Relaxed structures from a DFT study of these cases:
- tetrakis(dimethylamido)hafnium adsorbed on a full inhibitor layer of isopropanol (bound by iPrOH → C3H7O* + ½ H2; 3.8 per nm²) on bare Ru(0001)
- the reaction Hf(NMe2)4 → C8H23HfN4* + H* (by C-H scission; Hf(NMe2)4 = tetrakis(dimethylamido)hafnium) at a full inhibitor layer of isopropanol (bound by iPrOH → C3H7O* + ½ H2; 3.8 per nm²) on bare Ru(0001)
- the reaction [C3H7O]* + Hf(NMe2)4 → NMe2* + [C3H7O]Hf(NMe2)3 (Hf(NMe2)4 = tetrakis(dimethylamido)hafnium) at a full inhibitor layer of isopropanol (bound by iPrOH → C3H7O* + ½ H2; 3.8 per nm²) on bare Ru(0001)
- tetrakis(dimethylamido)hafnium adsorbed on a full inhibitor layer of isopropanol (bound by iPrOH → C3H7O* + ½ H2; 3.8 per nm²), less one molecule per cell, on bare Ru(0001)
- the reaction Hf(NMe2)4 → C8H23HfN4* + H* (by C-H scission; Hf(NMe2)4 = tetrakis(dimethylamido)hafnium) at a full inhibitor layer of isopropanol (bound by iPrOH → C3H7O* + ½ H2; 3.8 per nm²), less one molecule per cell, on bare Ru(0001)
- the reaction [C3H7O]* + Hf(NMe2)4 → NMe2* + [C3H7O]Hf(NMe2)3 (Hf(NMe2)4 = tetrakis(dimethylamido)hafnium) at a full inhibitor layer of isopropanol (bound by iPrOH → C3H7O* + ½ H2; 3.8 per nm²), less one molecule per cell, on bare Ru(0001)
- the reaction Hf(NMe2)4 → Hf(NMe2)3* + NMe2* (Hf(NMe2)4 = tetrakis(dimethylamido)hafnium) at a full inhibitor layer of isopropanol (bound by iPrOH → C3H7O* + ½ H2; 3.8 per nm²), less one molecule per cell, on bare Ru(0001)

They can include metastable forms and reference structures, such as a clean host or a free molecule. Learned potentials proposed many of the starting structures, and made any amorphous part.

A slab (C15H35O5Ru100), relaxed in r2SCAN+rVV10 with the first 50 atoms held:
155
Lattice="13.485 0 0 -6.7425 11.6784 0 0 0 25" pbc="T T F"
Ru 0 1.557 6
Ru 2.697 1.557 6
Ru 5.394 1.557 6
Ru 8.091 1.557 6
Ru 10.788 1.557 6
Ru -1.349 3.893 6
Ru 1.348 3.893 6
Ru 4.045 3.893 6
Ru 6.742 3.893 6
Ru 9.439 3.893 6
Ru -2.697 6.229 6
Ru 0 6.229 6
Ru 2.697 6.229 6
Ru 5.394 6.229 6
Ru 8.091 6.229 6
Ru -4.046 8.564 6
Ru -1.349 8.564 6
Ru 1.348 8.564 6
Ru 4.045 8.564 6
Ru 6.742 8.564 6
Ru -5.394 10.9 6
Ru -2.697 10.9 6
Ru 0 10.9 6
Ru 2.697 10.9 6
Ru 5.394 10.9 6
Ru 1.348 0.779 8.126
Ru 4.045 0.779 8.126
Ru 6.742 0.779 8.126
Ru 9.439 0.779 8.126
Ru 12.136 0.779 8.126
Ru 0 3.114 8.126
Ru 2.697 3.114 8.126
Ru 5.394 3.114 8.126
Ru 8.091 3.114 8.126
Ru 10.788 3.114 8.126
Ru -1.349 5.45 8.126
Ru 1.348 5.45 8.126
Ru 4.045 5.45 8.126
Ru 6.742 5.45 8.126
Ru 9.439 5.45 8.126
Ru -2.697 7.786 8.126
Ru 0 7.786 8.126
Ru 2.697 7.786 8.126
Ru 5.394 7.786 8.126
Ru 8.091 7.786 8.126
Ru -4.046 10.121 8.126
Ru -1.349 10.121 8.126
Ru 1.348 10.121 8.126
Ru 4.045 10.121 8.126
Ru 6.742 10.121 8.126
Ru 5.399 1.564 10.244
Ru 8.082 1.555 10.242
Ru 10.79 1.559 10.239
Ru -1.35 3.887 10.248
Ru 1.358 3.893 10.241
Ru 9.441 3.903 10.241
Ru -1.341 8.559 10.219
Ru 4.043 8.562 10.22
Ru -5.391 10.903 10.214
Ru 0.004 1.557 10.26
Ru 2.691 1.565 10.255
Ru 4.044 3.889 10.26
Ru 6.736 3.898 10.261
Ru -2.701 6.227 10.283
Ru 0.006 6.238 10.253
Ru 2.694 6.231 10.266
Ru 5.404 6.233 10.271
Ru 8.09 6.22 10.255
Ru 1.347 8.545 10.267
Ru -4.041 8.563 10.273
Ru 6.735 8.556 10.266
Ru -2.694 10.897 10.266
Ru -0.008 10.911 10.256
Ru 2.707 10.903 10.268
Ru 5.38 10.896 10.264
Ru 1.349 0.771 12.319
Ru 4.091 0.809 12.291
Ru 6.703 0.758 12.301
Ru 9.423 0.794 12.326
Ru 12.121 0.78 12.287
Ru 0.007 3.143 12.303
Ru 2.739 3.092 12.303
Ru 5.389 3.123 12.311
Ru 8.108 3.105 12.314
Ru 10.746 3.094 12.315
Ru -1.341 5.392 12.316
Ru 1.341 5.438 12.328
Ru 4.059 5.399 12.296
Ru 6.74 5.453 12.314
Ru 9.429 5.494 12.311
Ru 8.088 7.729 12.3
Ru -2.693 7.793 12.331
Ru -0.004 7.809 12.325
Ru 2.693 7.779 12.32
Ru 5.392 7.79 12.335
Ru -4.086 10.149 12.312
Ru -1.342 10.123 12.319
Ru 4.046 10.118 12.334
Ru 1.343 10.17 12.277
Ru 6.776 10.151 12.3
O -1.326 8.596 13.827
O 3.987 8.562 13.83
O 9.434 2.348 13.852
O 0.05 4.577 13.881
O -5.461 10.959 13.85
H 1.569 2.669 14.891
H 1.66 8.338 15.107
H 3.372 6.413 15.24
H 6.41 9.438 15.154
H 2.247 10.007 15.181
H 0.178 0.2 15.286
H 11.537 1.801 15.33
C 9.474 2.392 15.286
H 2.322 4.218 15.31
H 10.586 4.23 15.318
C 0.166 4.251 15.275
H 8.828 4.445 15.329
C 3.792 8.513 15.26
H -3.479 8.739 15.328
C -1.344 8.674 15.274
H -0.09 10.421 15.34
H -1.812 10.776 15.271
C -5.763 11.126 15.252
H 10.403 0.451 15.433
H 2.658 0.791 15.435
H -2.822 7.108 15.396
H -0.661 3.564 15.495
C 1.483 3.552 15.532
H 5.083 6.8 15.471
H 8.501 2.012 15.625
H -0.532 8.031 15.62
C 2.395 8.998 15.579
C 9.647 3.834 15.719
C 4.066 7.102 15.732
C -2.674 8.133 15.748
H 4.522 9.206 15.691
C -1.069 10.1 15.699
C 10.584 1.477 15.763
H 0.798 6.222 15.824
H 8.001 9.059 15.809
C 7.21 9.811 15.796
H -0.963 5.966 15.896
C -4.538 11.637 15.978
C 0.009 5.512 16.09
H -3.797 10.844 16.076
H 1.55 3.233 16.576
H 2.227 9.015 16.658
H 9.661 3.916 16.809
H 3.936 7.024 16.814
H -2.74 8.149 16.84
H 6.83 9.937 16.813
H -1.09 10.183 16.789
H 10.664 1.495 16.853
H 1.933 0.301 16.98
H 0.084 5.292 17.158

A slab (C23H59HfN4O5Ru100), relaxed in r2SCAN+rVV10 with the first 50 atoms held:
192
Lattice="13.485 0 0 -6.7425 11.6784 0 0 0 27.5" pbc="T T F"
Ru 0 1.557 6
Ru 2.697 1.557 6
Ru 5.394 1.557 6
Ru 8.091 1.557 6
Ru 10.788 1.557 6
Ru -1.349 3.893 6
Ru 1.348 3.893 6
Ru 4.045 3.893 6
Ru 6.742 3.893 6
Ru 9.439 3.893 6
Ru -2.697 6.229 6
Ru 0 6.229 6
Ru 2.697 6.229 6
Ru 5.394 6.229 6
Ru 8.091 6.229 6
Ru -4.046 8.564 6
Ru -1.349 8.564 6
Ru 1.348 8.564 6
Ru 4.045 8.564 6
Ru 6.742 8.564 6
Ru -5.394 10.9 6
Ru -2.697 10.9 6
Ru 0 10.9 6
Ru 2.697 10.9 6
Ru 5.394 10.9 6
Ru 1.348 0.779 8.126
Ru 4.045 0.779 8.126
Ru 6.742 0.779 8.126
Ru 9.439 0.779 8.126
Ru 12.136 0.779 8.126
Ru 0 3.114 8.126
Ru 2.697 3.114 8.126
Ru 5.394 3.114 8.126
Ru 8.091 3.114 8.126
Ru 10.788 3.114 8.126
Ru -1.349 5.45 8.126
Ru 1.348 5.45 8.126
Ru 4.045 5.45 8.126
Ru 6.742 5.45 8.126
Ru 9.439 5.45 8.126
Ru -2.697 7.786 8.126
Ru 0 7.786 8.126
Ru 2.697 7.786 8.126
Ru 5.394 7.786 8.126
Ru 8.091 7.786 8.126
Ru -4.046 10.121 8.126
Ru -1.349 10.121 8.126
Ru 1.348 10.121 8.126
Ru 4.045 10.121 8.126
Ru 6.742 10.121 8.126
Ru 0.004 1.556 10.246
Ru 1.355 3.894 10.242
Ru -0.009 6.223 10.241
Ru 2.698 6.236 10.247
Ru 4.05 8.564 10.224
Ru -5.382 10.903 10.219
Ru -0.001 10.892 10.22
Ru 2.692 1.57 10.261
Ru 5.402 1.559 10.255
Ru 8.09 1.568 10.267
Ru 10.784 1.572 10.263
Ru -1.356 3.898 10.274
Ru 4.053 3.887 10.261
Ru 6.761 3.901 10.26
Ru 9.449 3.897 10.297
Ru -2.698 6.211 10.255
Ru 5.404 6.225 10.262
Ru 8.097 6.211 10.251
Ru -4.046 8.569 10.251
Ru -1.347 8.574 10.255
Ru 1.359 8.56 10.257
Ru 6.731 8.567 10.265
Ru -2.694 10.883 10.263
Ru 2.712 10.901 10.276
Ru 5.386 10.9 10.273
Ru 1.359 0.743 12.296
Ru 6.73 0.731 12.281
Ru 4.05 0.816 12.272
Ru 9.473 0.765 12.29
Ru 12.104 0.768 12.284
Ru 0.006 3.096 12.3
Ru 2.72 3.137 12.321
Ru 5.42 3.098 12.307
Ru 1.358 5.45 12.314
Ru 4.031 5.424 12.311
Ru -1.308 5.461 12.283
Ru 6.714 5.476 12.285
Ru 0.015 7.732 12.271
Ru -2.684 7.802 12.282
Ru 2.685 7.809 12.289
Ru 5.365 7.799 12.321
Ru 8.057 7.775 12.267
Ru -4.05 10.141 12.321
Ru -1.317 10.122 12.316
Ru 1.316 10.116 12.302
Ru 6.794 10.158 12.294
Ru 8.088 3.11 12.377
Ru 10.829 3.11 12.394
Ru 9.439 5.52 12.398
Ru 4.068 10.089 12.358
O 2.651 4.717 13.87
O -0.001 10.694 13.908
O -5.244 11.007 13.928
O 4.422 8.724 14.004
H -3.133 7.968 14.213
H -0.115 3.461 14.314
H 5.874 2.598 14.389
H 7.995 7.653 14.434
H 11.854 1.135 14.527
N 7.977 2.968 14.524
N 9.435 6.075 14.543
H 9.264 1.276 14.591
H -1.997 6.587 14.587
H 7.527 0.913 14.696
H 0.572 1.826 14.662
O 10.985 2.97 14.69
H 6.258 9.214 14.747
H 6.339 4.278 14.794
H 7.346 6.05 14.824
C -2.974 7.012 14.805
H 2.807 1.445 14.913
H 3.843 0.019 15.048
C 8.3 1.622 14.996
C -0.123 2.587 15.012
C 6.615 3.235 14.951
C 8.204 6.704 14.988
H 1.178 6.587 15.109
H -0.574 8.345 15.098
C 5.259 8.974 15.143
C 11.955 2.043 15.168
H 2.896 6.986 15.157
H 1.779 9.2 15.233
H -1.927 9.481 15.222
C 2.477 4.883 15.285
C 0.003 10.395 15.316
H 4.573 10.994 15.275
C -4.992 11.277 15.315
H 5.521 6.858 15.374
C 2.954 0.511 15.464
H -0.832 5.032 15.474
H 2.09 10.904 15.529
Hf 9.638 4.207 15.561
H 1.631 4.252 15.564
C 2.132 6.328 15.576
C -0.933 9.249 15.603
H 0.854 0.107 15.697
H 3.939 3.368 15.714
H -3.974 9.423 15.66
H 4.566 5.024 15.762
H -2.981 7.357 15.848
C 1.413 10.086 15.761
H -0.367 11.296 15.827
C 4.768 10.154 15.944
H 0.251 2.995 15.952
H 6.465 2.981 16.009
C 3.711 4.394 16.008
H 8.267 6.992 16.049
C 5.344 7.73 16.005
H 7.786 9.369 16.047
H 8.363 1.59 16.099
C -4.804 9.987 16.085
H 3.14 0.743 16.517
C -1.039 5.281 16.518
H 3.856 9.911 16.489
C 11.691 1.659 16.612
H 4.415 7.575 16.556
H 10.737 1.14 16.726
H -0.796 6.347 16.65
H 2.06 6.503 16.654
H 6.153 7.821 16.734
H -0.992 9.055 16.678
H 5.532 10.444 16.67
H 6.898 5.403 16.847
H 1.441 9.893 16.838
N -2.412 5.005 16.881
H 12.479 0.993 16.966
H 3.557 4.425 17.089
H -0.323 4.725 17.149
H -4.577 10.203 17.132
H 11.697 2.561 17.229
N 8.432 4.001 17.244
C 7.272 4.765 17.646
H 6.437 4.112 17.95
H 9.687 2.529 18.085
C -2.614 5.495 18.229
C 8.762 3.066 18.297
H -2.309 6.552 18.315
H 7.965 2.318 18.44
H 7.494 5.412 18.513
H 9.827 5.421 18.522
H -2.005 4.941 18.965
H 8.898 3.569 19.269

A slab (C23H59HfN4O5Ru100), relaxed in r2SCAN+rVV10 with the first 50 atoms held:
192
Lattice="13.485 0 0 -6.7425 11.6784 0 0 0 27.5" pbc="T T F"
Ru 0 1.557 6
Ru 2.697 1.557 6
Ru 5.394 1.557 6
Ru 8.091 1.557 6
Ru 10.788 1.557 6
Ru -1.349 3.893 6
Ru 1.348 3.893 6
Ru 4.045 3.893 6
Ru 6.742 3.893 6
Ru 9.439 3.893 6
Ru -2.697 6.229 6
Ru 0 6.229 6
Ru 2.697 6.229 6
Ru 5.394 6.229 6
Ru 8.091 6.229 6
Ru -4.046 8.564 6
Ru -1.349 8.564 6
Ru 1.348 8.564 6
Ru 4.045 8.564 6
Ru 6.742 8.564 6
Ru -5.394 10.9 6
Ru -2.697 10.9 6
Ru 0 10.9 6
Ru 2.697 10.9 6
Ru 5.394 10.9 6
Ru 1.348 0.779 8.126
Ru 4.045 0.779 8.126
Ru 6.742 0.779 8.126
Ru 9.439 0.779 8.126
Ru 12.136 0.779 8.126
Ru 0 3.114 8.126
Ru 2.697 3.114 8.126
Ru 5.394 3.114 8.126
Ru 8.091 3.114 8.126
Ru 10.788 3.114 8.126
Ru -1.349 5.45 8.126
Ru 1.348 5.45 8.126
Ru 4.045 5.45 8.126
Ru 6.742 5.45 8.126
Ru 9.439 5.45 8.126
Ru -2.697 7.786 8.126
Ru 0 7.786 8.126
Ru 2.697 7.786 8.126
Ru 5.394 7.786 8.126
Ru 8.091 7.786 8.126
Ru -4.046 10.121 8.126
Ru -1.349 10.121 8.126
Ru 1.348 10.121 8.126
Ru 4.045 10.121 8.126
Ru 6.742 10.121 8.126
Ru 10.789 1.551 10.208
Ru 1.359 3.902 10.217
Ru 6.743 3.901 10.244
Ru 8.094 6.223 10.23
Ru 4.046 8.551 10.212
Ru -5.381 10.898 10.207
Ru -0.009 10.899 10.218
Ru 0.012 1.558 10.268
Ru 2.697 1.565 10.261
Ru 5.409 1.562 10.252
Ru 8.085 1.558 10.26
Ru -1.346 3.891 10.261
Ru 4.045 3.876 10.258
Ru 9.436 3.907 10.256
Ru -2.716 6.229 10.27
Ru 0.002 6.227 10.273
Ru 2.683 6.236 10.273
Ru 5.407 6.23 10.257
Ru -4.039 8.563 10.263
Ru -1.345 8.565 10.266
Ru 1.351 8.558 10.275
Ru 6.738 8.554 10.253
Ru -2.69 10.886 10.269
Ru 2.69 10.895 10.268
Ru 5.397 10.894 10.252
Ru 1.348 0.732 12.308
Ru 4.049 0.836 12.277
Ru 6.753 0.793 12.322
Ru 9.485 0.781 12.301
Ru 12.103 0.785 12.283
Ru 0.063 3.134 12.297
Ru 2.713 3.102 12.333
Ru 5.409 3.123 12.301
Ru 8.035 3.117 12.285
Ru 10.784 3.051 12.266
Ru 4.104 5.423 12.277
Ru 6.735 5.437 12.323
Ru -1.39 5.463 12.329
Ru 1.359 5.46 12.342
Ru 0.041 7.744 12.302
Ru -2.684 7.838 12.316
Ru 2.695 7.787 12.349
Ru 5.396 7.788 12.322
Ru 8.081 7.754 12.302
Ru -4.052 10.12 12.328
Ru -1.34 10.132 12.333
Ru 4.053 10.068 12.288
Ru 6.791 10.131 12.277
Ru 1.296 10.15 12.308
Ru 9.507 5.424 12.447
H 8.123 6.214 13.382
O 10.835 1.46 13.847
O 4.083 8.59 13.829
O -5.449 10.869 13.839
O 1.434 3.926 13.856
O -0.066 11.006 13.862
H -1.739 5.053 14.171
C -2.902 5.127 14.311
H -3.027 7.865 14.413
H 10.322 4.103 14.608
H 4.692 0.624 15.021
H -1.456 7.226 14.993
H 7.193 8.712 15.012
H -0.394 1.683 15.093
H 3.68 4.638 15.116
C 11.015 1.174 15.241
H 6.137 1.626 15.167
H 7.349 3.47 15.174
H 1.541 6.167 15.227
C -2.523 7.285 15.248
H 2.627 10.245 15.191
C -5.727 10.777 15.245
H 11.192 0.09 15.305
H 3.463 2.897 15.264
C 1.622 4.025 15.285
H 7.479 5.218 15.283
C 4.172 8.757 15.255
C -0.244 11.177 15.281
N -3.107 5.999 15.421
H 4.987 9.475 15.419
H -1.85 9.79 15.37
H 6.735 11.157 15.369
C 5.65 0.724 15.544
H 8.889 1.088 15.476
H -0.016 5.406 15.55
H 5.437 7.025 15.46
H 2 0.983 15.579
C 3.091 3.862 15.616
H 2.057 8.618 15.586
H -4.64 8.959 15.594
H -0.257 9.049 15.585
C 12.235 1.921 15.731
H -1.422 2.999 15.676
H 1.057 3.195 15.726
H 3.713 6.718 15.725
C 7.821 9.328 15.666
H 0.756 11.315 15.706
C 1.053 5.345 15.762
C 2.865 9.336 15.751
C -0.868 9.919 15.832
C 7.176 4.325 15.85
C 4.52 7.432 15.894
H -3.75 11.239 15.94
C 9.75 1.523 15.988
H 9.601 2.605 16.039
H 6.09 4.402 16.013
C -4.757 11.655 16.004
H -2.641 7.907 16.141
H 5.456 0.838 16.614
H 3.248 3.936 16.696
H 7.481 9.208 16.695
H 12.47 1.655 16.765
H 1.208 5.468 16.837
H 2.922 9.572 16.816
H -0.984 9.98 16.917
H 9.789 1.14 17.011
H 4.66 7.556 16.97
H 1.701 0.041 17.058
N 7.914 4.216 17.094
Hf 9.407 5.56 17.213
H 7.544 2.162 17.415
H -1.055 4.535 17.382
C 7.461 3.131 17.927
H 6.404 3.259 18.205
N 8.594 7.164 18.174
H 6.609 6.515 18.301
H -4.285 9.196 18.307
C -1.362 4.468 18.425
H -2.973 8.01 18.384
H 6.806 8.27 18.455
N -2.74 4.873 18.576
C 7.256 7.296 18.704
C -4.011 8.196 18.68
H 8.053 3.079 18.844
H -1.204 3.43 18.757
H -0.686 5.103 19.018
H 7.246 7.218 19.804
H -4.028 8.239 19.78
C 10.315 4.793 19.959
H 9.281 5.134 20.067
H 10.369 3.763 20.342
H -2.545 5.419 20.615

A slab (C23H59HfN4O5Ru100), relaxed in r2SCAN+rVV10 with the first 50 atoms held:
192
Lattice="13.485 0 0 -6.7425 11.6784 0 0 0 27.5" pbc="T T F"
Ru 0 1.557 6
Ru 2.697 1.557 6
Ru 5.394 1.557 6
Ru 8.091 1.557 6
Ru 10.788 1.557 6
Ru -1.349 3.893 6
Ru 1.348 3.893 6
Ru 4.045 3.893 6
Ru 6.742 3.893 6
Ru 9.439 3.893 6
Ru -2.697 6.229 6
Ru 0 6.229 6
Ru 2.697 6.229 6
Ru 5.394 6.229 6
Ru 8.091 6.229 6
Ru -4.046 8.564 6
Ru -1.349 8.564 6
Ru 1.348 8.564 6
Ru 4.045 8.564 6
Ru 6.742 8.564 6
Ru -5.394 10.9 6
Ru -2.697 10.9 6
Ru 0 10.9 6
Ru 2.697 10.9 6
Ru 5.394 10.9 6
Ru 1.348 0.779 8.126
Ru 4.045 0.779 8.126
Ru 6.742 0.779 8.126
Ru 9.439 0.779 8.126
Ru 12.136 0.779 8.126
Ru 0 3.114 8.126
Ru 2.697 3.114 8.126
Ru 5.394 3.114 8.126
Ru 8.091 3.114 8.126
Ru 10.788 3.114 8.126
Ru -1.349 5.45 8.126
Ru 1.348 5.45 8.126
Ru 4.045 5.45 8.126
Ru 6.742 5.45 8.126
Ru 9.439 5.45 8.126
Ru -2.697 7.786 8.126
Ru 0 7.786 8.126
Ru 2.697 7.786 8.126
Ru 5.394 7.786 8.126
Ru 8.091 7.786 8.126
Ru -4.046 10.121 8.126
Ru -1.349 10.121 8.126
Ru 1.348 10.121 8.126
Ru 4.045 10.121 8.126
Ru 6.742 10.121 8.126
Ru 10.789 1.551 10.205
Ru 1.361 3.903 10.216
Ru 8.094 6.219 10.231
Ru 4.048 8.548 10.212
Ru -5.381 10.898 10.208
Ru -0.009 10.9 10.219
Ru 0.012 1.558 10.268
Ru 2.695 1.566 10.26
Ru 5.411 1.564 10.253
Ru 8.086 1.552 10.255
Ru -1.349 3.894 10.26
Ru 4.044 3.875 10.26
Ru 6.747 3.901 10.251
Ru 9.438 3.907 10.261
Ru -2.713 6.232 10.265
Ru 0.002 6.226 10.272
Ru 2.683 6.237 10.277
Ru 5.407 6.236 10.255
Ru -4.04 8.562 10.267
Ru -1.347 8.565 10.267
Ru 1.352 8.558 10.275
Ru 6.739 8.552 10.256
Ru -2.689 10.882 10.27
Ru 2.69 10.895 10.266
Ru 5.399 10.893 10.252
Ru 1.348 0.735 12.309
Ru 4.047 0.837 12.274
Ru 6.751 0.793 12.322
Ru 9.486 0.779 12.298
Ru 12.105 0.782 12.284
Ru 10.795 3.044 12.265
Ru 0.06 3.137 12.299
Ru 2.713 3.099 12.335
Ru 5.397 3.116 12.306
Ru 8.03 3.103 12.304
Ru 4.104 5.422 12.276
Ru -1.392 5.463 12.331
Ru 1.359 5.461 12.341
Ru 6.737 5.454 12.325
Ru 0.042 7.743 12.302
Ru 8.091 7.732 12.289
Ru -2.703 7.84 12.319
Ru 5.42 7.78 12.335
Ru -4.048 10.123 12.331
Ru -1.339 10.127 12.335
Ru 1.299 10.149 12.309
Ru 4.057 10.069 12.287
Ru 6.787 10.133 12.281
Ru 2.694 7.787 12.35
Ru 9.507 5.455 12.451
H 8.088 4.665 13.37
O 10.829 1.459 13.843
O 4.086 8.596 13.821
O -5.448 10.873 13.83
O 1.437 3.926 13.854
O -0.056 11.001 13.858
H -1.701 5.091 14.163
C -2.868 5.15 14.297
H -2.96 7.897 14.439
H 10.366 4.125 14.589
H 4.765 0.691 15.048
H -1.409 7.228 15.026
H 7.231 8.716 15.025
H -0.422 1.67 15.129
H 3.688 4.632 15.146
C 10.975 1.196 15.245
H 6.251 1.634 15.168
H 1.577 6.173 15.213
C 4.179 8.786 15.245
H 2.624 10.261 15.174
C -5.708 10.788 15.241
H 11.134 0.112 15.334
H 3.457 2.89 15.268
C 1.622 4.032 15.283
C -2.479 7.295 15.268
C -0.21 11.175 15.28
H 8.843 1.142 15.438
N -3.08 6.011 15.412
H 5.453 7.07 15.438
H 4.988 9.514 15.392
H -1.859 9.837 15.393
H 6.75 11.156 15.374
H 6.738 3.845 15.468
H 0.004 5.442 15.531
C 5.735 0.752 15.555
H 1.987 1.013 15.551
C 3.087 3.854 15.626
H 7.198 5.531 15.586
H 2.066 8.635 15.589
H -4.593 8.986 15.573
H -0.283 9.051 15.579
C 12.198 1.932 15.746
H -1.44 3.011 15.669
H 1.043 3.213 15.726
C 1.071 5.363 15.749
C 7.864 9.341 15.664
C 2.871 9.359 15.741
H 0.799 11.278 15.692
H 3.742 6.751 15.766
C -0.865 9.937 15.838
C 4.548 7.475 15.897
H -3.726 11.29 15.891
C 2.002 0.007 15.978
C 9.699 1.581 15.956
H 9.557 2.666 15.968
C 6.9 4.659 16.188
H -2.6 7.902 16.172
H 5.564 0.874 16.628
H 3.228 3.913 16.71
H 5.933 4.895 16.66
H 7.547 9.22 16.701
H 12.409 1.68 16.789
H 1.222 5.489 16.825
H 2.936 9.607 16.804
H -0.959 9.998 16.926
H 1.741 0.068 17.038
H 9.711 1.228 16.991
H 4.724 7.616 16.967
N 7.915 4.333 17.174
Hf 9.441 5.642 17.224
H -1.047 4.523 17.33
H 7.42 2.294 17.39
C 7.56 3.201 17.993
N 8.68 7.273 18.19
H -4.186 9.302 18.305
C -1.331 4.483 18.381
H 6.692 6.631 18.35
H -2.88 8.109 18.373
H 6.618 3.38 18.535
H 6.897 8.385 18.496
N -2.697 4.915 18.555
H 8.344 3 18.726
H -1.184 3.45 18.732
C 7.35 7.41 18.74
C -3.914 8.302 18.68
H -0.628 5.118 18.945
H 7.356 7.334 19.84
H -3.919 8.351 19.78
C 10.385 4.877 19.948
H 9.356 5.23 20.066
H 10.436 3.855 20.355
H -2.456 5.512 20.575

A slab (C15H35O5Ru100), relaxed in r2SCAN+rVV10 with the first 50 atoms held:
155
Lattice="13.485 0 0 -6.7425 11.6784 0 0 0 25" pbc="T T F"
Ru 0 1.557 6
Ru 2.697 1.557 6
Ru 5.394 1.557 6
Ru 8.091 1.557 6
Ru 10.788 1.557 6
Ru -1.349 3.893 6
Ru 1.348 3.893 6
Ru 4.045 3.893 6
Ru 6.742 3.893 6
Ru 9.439 3.893 6
Ru -2.697 6.229 6
Ru 0 6.229 6
Ru 2.697 6.229 6
Ru 5.394 6.229 6
Ru 8.091 6.229 6
Ru -4.046 8.564 6
Ru -1.349 8.564 6
Ru 1.348 8.564 6
Ru 4.045 8.564 6
Ru 6.742 8.564 6
Ru -5.394 10.9 6
Ru -2.697 10.9 6
Ru 0 10.9 6
Ru 2.697 10.9 6
Ru 5.394 10.9 6
Ru 1.348 0.779 8.126
Ru 4.045 0.779 8.126
Ru 6.742 0.779 8.126
Ru 9.439 0.779 8.126
Ru 12.136 0.779 8.126
Ru 0 3.114 8.126
Ru 2.697 3.114 8.126
Ru 5.394 3.114 8.126
Ru 8.091 3.114 8.126
Ru 10.788 3.114 8.126
Ru -1.349 5.45 8.126
Ru 1.348 5.45 8.126
Ru 4.045 5.45 8.126
Ru 6.742 5.45 8.126
Ru 9.439 5.45 8.126
Ru -2.697 7.786 8.126
Ru 0 7.786 8.126
Ru 2.697 7.786 8.126
Ru 5.394 7.786 8.126
Ru 8.091 7.786 8.126
Ru -4.046 10.121 8.126
Ru -1.349 10.121 8.126
Ru 1.348 10.121 8.126
Ru 4.045 10.121 8.126
Ru 6.742 10.121 8.126
Ru 10.789 1.556 10.223
Ru 1.357 3.889 10.238
Ru 5.399 6.224 10.215
Ru -1.36 8.56 10.241
Ru 1.357 8.56 10.242
Ru -5.393 10.889 10.245
Ru -0.004 10.909 10.232
Ru -0.004 1.549 10.279
Ru 5.396 1.548 10.266
Ru 8.089 1.545 10.256
Ru 2.698 1.568 10.25
Ru -1.363 3.894 10.255
Ru 4.04 3.9 10.258
Ru 6.749 3.902 10.256
Ru 9.452 3.897 10.254
Ru -2.694 6.234 10.268
Ru 0 6.234 10.258
Ru 2.705 6.224 10.269
Ru 8.088 6.215 10.269
Ru -4.036 8.568 10.262
Ru 4.053 8.563 10.256
Ru 6.737 8.565 10.261
Ru -2.701 10.902 10.251
Ru 2.697 10.907 10.264
Ru 5.402 10.904 10.257
Ru 1.382 0.743 12.303
Ru 4.017 0.797 12.331
Ru 6.762 0.825 12.305
Ru 9.44 0.783 12.318
Ru 12.132 0.761 12.327
Ru 0.029 3.149 12.296
Ru 2.743 3.149 12.3
Ru 5.4 3.063 12.297
Ru 8.052 3.146 12.291
Ru 10.763 3.093 12.328
Ru -1.329 5.438 12.328
Ru 1.335 5.43 12.32
Ru 4.041 5.436 12.341
Ru 6.771 5.431 12.346
Ru 9.44 5.451 12.311
Ru -2.73 7.76 12.31
Ru -0.003 7.838 12.309
Ru 2.693 7.796 12.289
Ru 8.131 7.802 12.294
Ru -4.061 10.127 12.334
Ru -1.298 10.102 12.3
Ru 1.341 10.113 12.31
Ru 4.059 10.064 12.295
Ru 6.704 10.096 12.303
Ru 5.404 7.825 12.355
O 10.761 1.488 13.822
O 5.419 6.248 13.784
O 2.639 0.015 13.882
O 0.015 4.655 13.864
O 0.005 9.395 13.863
H 6.48 0.059 15.124
H 1.375 0.942 15.193
C 5.437 6.276 15.234
H -2.159 10.069 15.17
C 2.225 0.252 15.251
C 10.66 1.308 15.253
H 1.395 2.959 15.309
H 2.256 4.5 15.285
C 0.127 4.697 15.292
H 0.974 6.661 15.315
H 3.359 6.806 15.338
H 4.46 8.194 15.326
C -0.088 9.596 15.282
H -5.814 10.214 15.258
H 1.401 11.148 15.255
H 12.566 0.335 15.378
H 10.134 0.356 15.397
H 8.852 2.466 15.354
H 6.155 4.25 15.361
H 4.394 4.405 15.388
H -0.795 6.625 15.372
H -1.856 8.354 15.414
H 3.689 1.811 15.451
H 6.411 6.704 15.5
H -0.852 2.09 15.598
H 10.328 3.404 15.611
C 0.381 10.998 15.615
C 1.392 3.977 15.703
H -0.758 4.18 15.685
C 5.327 4.854 15.739
C 0.109 6.139 15.738
C 4.32 7.179 15.708
H 0.584 8.862 15.743
C -1.522 9.354 15.696
C 12.055 1.192 15.825
C 9.842 2.446 15.819
H -4.202 9.892 15.907
C -5.002 10.632 15.861
C 3.352 0.929 16.003
H 4.203 0.26 16.131
H 0.352 11.169 16.694
H 1.49 3.942 16.791
H 5.338 4.837 16.831
H 0.143 6.212 16.828
H 4.293 7.209 16.8
H -1.65 9.48 16.774
H 12.016 1.058 16.909
H 9.722 2.331 16.899
H -5.376 10.811 16.873
H 3.007 1.246 16.991
